Relaxed structures from a DFT study of an O vacancy near the interface of amorphous ZrO2 on amorphous SiO2

They can include metastable forms and reference structures, such as a clean host or a free molecule. Learned potentials proposed many of the starting structures, and made any amorphous part.

A reaction's end (HO149Si35Zr40, charge +1), relaxed in HSE06:
225
Lattice="11 0 0 0 11 0 0 0 24.5741" pbc="T T T"
O 6.968 3.696 0.107
Zr 8.015 7.378 0.121
Si 7.951 2.397 0.209
Zr 3.247 10.792 0.239
O 0.685 8.728 0.472
O 1.162 3.278 0.571
Zr 4.31 7.634 0.902
O 7.007 1.274 0.97
O 9.272 2.833 1.08
Zr 10.6 4.681 1.165
O 1.568 0.291 1.296
O 6.221 8.042 1.257
Zr 10.758 10.362 1.294
O 8.989 8.741 1.424
O 8.717 5.854 1.469
Zr 7.24 10.102 1.514
O 3.945 0.906 1.889
O 3.342 9.273 1.936
O 9.03 0.167 2.023
Zr 2.206 2.142 2.095
O 0.646 5.919 2.324
O 4.188 3.395 2.536
O 3.452 6.724 2.501
Zr 5.662 1.982 2.711
O 0.201 1.568 3.008
O 7.378 3.046 3.003
O 0.21 9.142 2.971
O 5.81 10.823 2.957
Zr 9.269 1.933 3.132
O 9.82 4.178 3.243
Zr 7.885 5.015 3.164
Zr 1.679 7.695 3.26
O 1.621 3.561 3.45
O 7.549 9.209 3.366
Zr 9.347 8.338 3.46
Zr 3.703 10.488 3.532
O 5.97 5.541 3.635
Zr 3.996 5.091 3.687
O 2.562 1.062 3.969
O 8.337 6.694 4.313
O 8.223 0.647 4.433
Zr 0.403 5.047 4.364
O 10.951 7.163 4.472
O 2.228 6.026 4.65
O 2.751 8.801 4.55
O 5.43 1.713 4.679
Zr 6.68 10.202 4.9
Zr 1.149 2.057 5.04
O 10.012 2.402 5.244
O 4.676 10.239 5.266
O 3.931 3.915 5.381
O 9.317 9.114 5.383
O 7.599 4.462 5.461
O 6.176 8.257 5.509
O 4.528 6.342 5.63
Zr 6.591 6.301 5.681
O 0.315 0.24 5.752
O 1.309 3.923 5.88
O 10.192 5.338 6.052
Zr 9.241 0.42 6.161
Zr 4.163 8.426 6.196
Zr 9.901 7.363 6.301
Zr 4.537 2.228 6.386
Zr 9.027 3.704 6.576
Zr 2.828 5.212 6.631
O 2.492 1.646 6.692
O 7.348 10.712 6.765
O 8.107 6.806 7.103
O 0.511 8.162 7.223
O 8.449 1.892 7.276
Zr 0.902 10.207 7.31
O 2.821 9.71 7.47
O 4.945 0.607 7.64
O 3.285 7.044 7.58
O 5.999 2.905 7.675
O 5.152 8.83 7.948
O 9.906 10.441 7.903
O 3.51 3.742 8.016
O 1.302 5.608 8.032
O 0.181 3.054 8.2
O 5.919 5.794 8.198
Zr 6.842 0.997 8.336
O 8.953 4.345 8.496
Zr 1.977 2.288 8.565
Zr 1.739 7.513 8.845
O 1.044 0.477 8.884
Zr 7.886 6.074 9.032
Zr 4.069 10.39 9.063
Zr 5.24 4.022 9.316
Zr 10.936 4.704 9.279
O 9.894 6.584 9.326
Zr 5.014 7.44 9.351
O 3.455 1.346 9.647
O 6.14 10.477 9.711
O 8.508 1.129 9.781
O 7.024 7.675 9.845
O 3.273 8.524 9.763
O 0.496 8.982 9.782
Zr 10.226 10.835 9.904
O 3.966 5.825 10.03
O 6.07 2.229 10.176
O 7.017 4.616 10.256
O 1.513 3.643 10.461
O 1.191 6.298 10.507
Zr 8.073 2.887 10.746
O 9.164 9.31 10.835
O 9.941 3.759 10.963
Zr 10.477 7.654 11.025
O 4.101 3.675 11.127
Zr 7.131 9.385 11.108
O 10.792 0.988 11.416
O 5.193 8.36 11.382
O 3.942 10.617 11.409
Zr 4.303 1.703 11.528
Zr 2.796 5.196 11.456
Zr 0.395 2.741 11.94
O 8.925 6.634 11.918
Si 4.233 9.304 12.303
O 7.372 10.886 12.326
O 2.418 1.921 12.513
O 7.956 2.411 12.615
O 0.462 7.455 12.713
O 5.517 1.597 13.058
O 7.267 8.173 13.099
O 2.957 8.665 13.072
Si 7.071 1.183 13.228
O 3.441 5.879 13.205
Si 8.378 6.985 13.375
O 0.731 3.995 13.485
O 5.222 9.707 13.556
Si 1.923 1.365 13.963
H 0.453 1.625 13.953
O 2.03 10.797 14.088
O 7.696 5.774 14.194
Si 0.076 7.427 14.266
O 9.479 7.696 14.332
Si 6.18 8.626 14.271
Si 2.321 9.268 14.45
O 5.371 7.268 14.542
Si 4.297 6.035 14.572
O 7.479 0.882 14.758
O 9.508 4.064 14.845
O 4.982 4.583 14.812
Si 0.087 4.461 14.903
O 0.958 8.585 14.949
O 0.368 6.039 15.02
O 2.696 2.132 15.118
Si 8.229 4.857 15.43
O 7.067 9.331 15.421
O 3.348 9.202 15.687
Si 7.658 10.788 15.916
O 7.097 3.867 16.025
O 3.506 6.34 15.97
Si 5.486 3.868 16.182
O 0.619 3.785 16.256
O 4.911 2.372 16.401
O 9.196 10.835 16.441
Si 3.38 1.911 16.574
O 8.732 5.82 16.625
O 3.163 0.403 17.03
O 0.307 1.294 17.101
O 6.792 0.176 17.214
Si 3.366 9.832 17.172
O 4.873 4.687 17.447
Si 4.226 6.176 17.427
Si 0.908 2.777 17.476
O 2.514 2.764 17.637
O 5.522 7.119 17.649
Si 9.98 0.543 17.679
O 4.787 9.624 17.84
Si 8.891 5.741 18.226
O 2.334 9.084 18.154
Si 6.153 10.248 18.35
O 9.135 1.69 18.471
O 3.168 6.572 18.577
O 8.832 4.219 18.712
O 10.225 6.507 18.687
O 7.048 8.952 18.727
O 10.307 10.445 18.816
O 0.235 3.217 18.877
Si 6.472 7.447 18.917
O 7.685 6.441 18.974
Si 9.677 2.994 19.28
Si 2.568 7.924 19.268
O 5.92 0.149 19.651
O 1.179 7.586 19.931
Si 10.649 7.19 20.084
O 5.76 7.212 20.339
Si 9.819 10.138 20.333
O 3.527 8.455 20.478
O 9.831 8.534 20.48
O 8.34 10.695 20.655
Si 6.924 0.432 20.869
O 9.518 2.87 20.889
O 7.087 2.021 21.006
O 10.464 6.125 21.298
Si 4.589 7.601 21.36
O 10.828 10.896 21.357
Si 8.209 2.823 21.84
O 3.819 6.297 21.922
O 7.658 4.292 22.204
O 6.207 10.903 22.206
O 5.294 8.459 22.564
Si 0.368 0.356 22.8
O 0.94 1.889 22.783
Si 10.645 6.59 22.841
O 0.996 7.538 22.769
O 5.101 4.25 22.926
O 2.511 4.133 22.995
Si 3.778 5.171 23.098
O 1.661 10.31 23.125
O 8.434 2.051 23.263
O 9.383 7.444 23.321
Si 6.055 9.716 23.253
Si 6.596 4.627 23.387
Si 1.907 2.814 23.718
Si 1.531 8.712 23.703
O 6.723 6.154 23.816
O 10.783 5.385 23.919
O 10.382 0.076 24.019
O 7.451 9.361 23.996
O 3.105 8.668 24.085
O 3.04 1.812 24.31
O 3.836 5.965 24.497
O 5.209 10.256 24.546

A reaction's end (HO149Si35Zr40, charge +1), relaxed in HSE06:
225
Lattice="11 0 0 0 11 0 0 0 24.5741" pbc="T T T"
O 7.031 3.684 0.097
Zr 8.032 7.375 0.094
Si 7.996 2.373 0.203
Zr 3.272 10.767 0.274
O 0.732 8.695 0.478
O 1.186 3.286 0.579
Zr 4.319 7.592 0.925
O 7.047 1.253 0.961
O 9.306 2.814 1.091
Zr 10.607 4.678 1.157
O 6.227 8.021 1.233
O 1.571 0.273 1.328
Zr 10.777 10.319 1.282
O 9.008 8.727 1.412
O 8.716 5.846 1.46
Zr 7.263 10.098 1.504
O 3.955 0.884 1.921
O 3.384 9.266 1.947
O 9.063 0.146 2.03
Zr 2.219 2.135 2.114
O 0.627 5.913 2.338
O 4.182 3.364 2.54
O 3.43 6.692 2.516
Zr 5.666 1.96 2.747
O 0.22 1.608 3.041
O 7.386 3.022 3.006
O 0.205 9.111 2.979
O 5.834 10.814 2.969
Zr 9.278 1.921 3.136
Zr 7.869 4.995 3.14
O 9.808 4.172 3.246
Zr 1.671 7.673 3.292
O 7.543 9.164 3.338
O 1.668 3.589 3.469
Zr 9.342 8.301 3.451
O 5.936 5.485 3.64
Zr 3.706 10.476 3.558
Zr 3.935 5.041 3.702
O 2.562 1.054 3.998
O 8.306 6.658 4.299
O 8.217 0.619 4.422
Zr 0.369 5.039 4.38
O 10.916 7.144 4.496
O 2.74 8.794 4.566
O 5.383 1.722 4.699
O 2.193 6.023 4.673
Zr 6.699 10.142 4.895
Zr 1.139 2.052 5.058
O 9.99 2.393 5.262
O 4.699 10.201 5.268
O 3.889 3.91 5.416
O 9.263 9.084 5.375
O 7.583 4.427 5.479
O 6.175 8.22 5.528
Zr 6.551 6.256 5.645
O 0.295 0.222 5.736
O 4.498 6.328 5.654
O 1.263 3.925 5.894
O 10.16 5.332 6.088
Zr 9.223 0.419 6.152
Zr 4.16 8.405 6.232
Zr 9.845 7.345 6.324
Zr 4.481 2.219 6.422
Zr 9.006 3.69 6.612
O 2.447 1.654 6.726
Zr 2.773 5.202 6.665
O 7.33 10.688 6.766
O 8.039 6.748 7.112
O 0.476 8.124 7.23
O 8.391 1.878 7.254
Zr 0.892 10.168 7.28
O 2.819 9.723 7.436
O 4.915 0.567 7.629
O 3.205 7.038 7.59
O 5.926 2.889 7.728
O 9.882 10.415 7.868
O 3.437 3.73 8.047
O 5.109 8.773 8.007
O 1.257 5.567 8.098
O 0.101 3.045 8.203
Zr 6.801 0.969 8.313
O 5.802 5.766 8.272
Zr 1.901 2.269 8.633
O 8.842 4.27 8.575
O 1.02 0.433 8.849
Zr 1.672 7.462 8.889
Zr 7.796 6.053 9.044
Zr 4.026 10.374 9.06
Zr 10.864 4.675 9.328
O 9.808 6.549 9.334
Zr 5.12 4.038 9.364
Zr 4.904 7.391 9.439
O 8.47 1.138 9.749
O 3.433 1.339 9.656
O 6.094 10.481 9.729
O 3.189 8.53 9.772
O 0.433 8.959 9.759
O 6.935 7.624 9.911
Zr 10.166 10.809 9.856
O 3.816 5.786 10.092
O 6.01 2.23 10.21
O 6.908 4.626 10.302
O 1.393 3.57 10.497
O 1.084 6.278 10.59
Zr 8.031 2.927 10.667
O 9.082 9.299 10.774
O 9.843 3.811 11.017
Zr 10.411 7.67 11.035
Zr 7.065 9.363 11.121
O 3.991 3.634 11.234
O 10.891 0.945 11.311
O 5.1 8.367 11.432
O 3.915 10.645 11.434
Zr 4.425 1.699 11.519
Zr 2.631 5.125 11.591
H 2.073 0.79 11.976
Zr 0.206 2.711 12.027
O 8.93 6.647 11.998
O 7.386 10.865 12.32
O 2.325 1.614 12.425
Si 4.184 9.348 12.364
O 8.077 2.365 12.537
O 0.372 7.757 12.735
O 5.619 1.65 13.063
O 7.243 8.183 13.129
O 2.866 8.84 13.138
Si 7.164 1.188 13.204
O 3.441 5.984 13.187
O 1.036 4.212 13.251
Si 8.369 7.02 13.441
O 5.224 9.754 13.568
Si 1.461 1.427 14.073
O 1.493 10.815 14.129
O 7.713 5.796 14.256
Si 0.04 7.523 14.287
Si 6.178 8.684 14.302
O 9.44 7.742 14.424
O 9.625 4.068 14.458
Si 2.158 9.409 14.499
Si 4.3 6.091 14.552
O 5.352 7.343 14.602
O 7.596 0.905 14.73
Si 0.207 4.501 14.66
O 5.027 4.648 14.726
O 0.381 6.071 14.86
O 2.673 1.961 15.023
O 0.963 8.532 15.115
Si 8.364 4.725 15.29
O 7.09 9.391 15.431
O 3.28 9.503 15.642
O 7.169 3.776 15.853
O 3.474 6.323 15.939
Si 7.743 10.829 15.909
O 0.621 3.801 16.038
Si 5.553 3.888 16.065
O 4.883 2.429 16.286
O 9.287 10.849 16.424
Si 3.35 1.959 16.496
O 9.047 5.454 16.557
O 0.343 1.381 17.05
O 6.929 0.263 17.224
O 3.121 0.545 17.218
Si 3.377 9.967 17.181
Si 0.903 2.899 17.344
O 5.033 4.76 17.344
Si 4.2 6.161 17.39
O 2.511 2.948 17.474
Si 10.044 0.6 17.654
O 5.332 7.273 17.682
O 4.862 9.793 17.684
Si 8.931 5.682 18.149
O 2.451 9.052 18.126
Si 6.203 10.335 18.313
O 9.185 1.752 18.428
O 3.092 6.44 18.535
O 7.629 6.497 18.493
O 0.201 3.386 18.719
O 10.204 6.506 18.68
O 7.025 8.999 18.714
Si 6.454 7.488 18.822
O 10.398 10.524 18.806
O 8.751 4.275 18.901
Si 2.616 7.853 19.212
Si 9.701 3.045 19.267
O 5.961 0.21 19.631
O 1.207 7.61 19.888
Si 10.678 7.204 20.053
O 5.92 7.135 20.31
Si 9.881 10.166 20.303
O 3.644 8.339 20.382
O 9.865 8.559 20.423
O 8.398 10.722 20.604
Si 6.982 0.453 20.845
O 9.627 2.832 20.881
O 7.17 2.037 21.002
O 10.495 6.151 21.28
Si 4.71 7.534 21.304
O 10.885 10.883 21.361
Si 8.31 2.811 21.834
O 3.931 6.249 21.903
O 7.76 4.281 22.203
O 6.277 10.904 22.179
O 5.354 8.459 22.493
Si 0.416 0.338 22.806
O 0.988 1.871 22.802
Si 10.676 6.596 22.829
O 1.04 7.527 22.761
O 5.176 4.203 22.913
O 2.578 4.104 23
Si 3.858 5.132 23.087
O 1.71 10.292 23.144
Si 6.084 9.716 23.218
O 8.509 2.036 23.262
O 9.422 7.46 23.312
Si 6.669 4.601 23.365
Si 1.947 2.805 23.739
Si 1.579 8.687 23.707
O 6.775 6.136 23.774
O 10.799 5.386 23.91
O 10.418 0.045 24.013
O 7.466 9.354 23.991
O 3.151 8.633 24.096
O 3.059 1.801 24.365
O 3.905 5.929 24.488
O 5.224 10.272 24.494
